Relaxed point defects in Zr2TaC3 (I4/mmm)

Each is one defect in a periodic cell, named by the atoms that it adds and removes. Nearby atoms may have rearranged, and its site needn't be the most stable one. Unless it was free, the lattice is the bulk crystal's, which may come from another functional.

One interstitial Si atom (C36SiTa12Zr24), relaxed in r2SCAN with the lattice free:
73
Lattice="6.583 -6.5906 0 8.2338 1.6527 -6.9534 8.2338 1.6527 6.9534" pbc="T T T"
C 9.867 0.072 -6.903
C 8.235 1.561 -4.849
Zr 13.17 -3.308 -4.661
C 11.576 -1.665 -4.697
Zr 6.353 0.013 -4.446
Zr 10.122 -0.01 -4.446
Zr 8.254 -4.875 -2.374
Zr 14.803 -1.712 -2.374
Zr 11.499 -4.918 -2.26
C 16.467 -3.35 -2.289
C 9.881 -3.266 -2.266
C 13.177 -3.32 -2.266
C 6.59 -3.237 -2.289
Zr 11.558 -1.669 -2.26
Zr 4.904 -1.649 -2.28
Zr 8.241 -1.625 -2.268
C 16.472 -0.051 -2.265
Zr 8.233 1.629 -2.268
Zr 11.57 1.652 -2.28
Zr 14.84 1.652 -2.278
C 19.785 -3.3 -2.231
C 3.265 0 -2.221
C 6.573 0.008 -2.208
C 9.901 -0.004 -2.208
C 13.209 0.004 -2.221
Ta 6.605 -6.115 -0.197
Ta 16.452 -0.472 -0.197
C 4.906 -4.859 -0.036
C 11.517 -4.949 0.008
C 8.281 -4.849 -0.036
Ta 16.465 -3.393 -0.012
Ta 3.379 -3.314 -0.01
Ta 9.866 -3.324 0.004
Ta 13.191 -3.263 0.004
Ta 19.678 -3.273 -0.01
Ta 6.592 -3.193 -0.012
C 14.776 -1.738 -0.036
C 18.151 -1.728 -0.036
C 4.929 -1.626 0.012
C 8.244 -1.627 -0.009
C 11.541 -1.638 0.008
Ta 3.339 -0.01 0.009
Ta 6.58 0.01 0.009
Ta 9.894 -0.007 0.009
Ta 13.135 0.014 0.009
C 8.231 1.631 -0.009
C 11.545 1.63 0.012
C 14.841 1.585 0.05
Si 16.471 1.655 0.938
C 16.473 0.096 2.104
C 6.597 -3.302 2.238
C 9.877 -3.312 2.233
C 13.18 -3.275 2.233
C 16.461 -3.285 2.238
Zr 8.252 -4.96 2.287
Zr 11.547 -4.94 2.288
C 19.715 -3.269 2.256
Zr 5.002 -1.645 2.32
Zr 8.245 -1.646 2.286
Zr 11.51 -1.647 2.288
Zr 14.805 -1.627 2.287
Zr 18.121 -1.626 2.292
C 3.34 0.002 2.258
C 6.604 0.006 2.278
C 9.87 -0.002 2.278
C 13.134 0.001 2.258
Zr 11.473 1.649 2.32
Zr 8.229 1.65 2.286
Zr 9.905 -3.343 4.578
Zr 13.152 -3.244 4.578
C 14.819 -4.883 4.688
C 11.506 -1.635 4.723
Zr 9.868 0.005 4.675
